Relaxed structures from a DFT study of gaseous GaF(NH2); name: amidofluorogallium

They can include metastable forms and fragments. An ion may have rearranged or come apart. Learned potentials proposed many of the starting structures.

The neutral form of GaF(NH2) (1 F, 1 Ga, 2 H and 1 N atoms, doublet), relaxed in ωB97X-D3(BJ):
5
pbc="F F F"
Ga 0.958 -0.226 -0.691
F 0.145 -1.134 -1.98
N -0.18 0.472 0.564
H -1.092 0.051 0.67
H 0.168 0.837 1.437

The cation of GaF(NH2) (1 F, 1 Ga, 2 H and 1 N atoms, charge +1, singlet), relaxed in ωB97X-D3(BJ):
5
pbc="F F F"
Ga 0.467 -0.01 -0.788
F 1.301 -0.034 -2.238
N -0.5 -0.058 0.658
H -0.232 -0.653 1.431
H -1.036 0.755 0.937

The anion of GaF(NH2) (1 F, 1 Ga, 2 H and 1 N atoms, charge -1, singlet), relaxed in ωB97X-D3(BJ):
5
pbc="F F F"
Ga 1.152 -0.145 -0.785
F -0.136 -1.091 -1.797
N -0.126 0.442 0.541
H -1.042 0.011 0.588
H 0.152 0.783 1.452
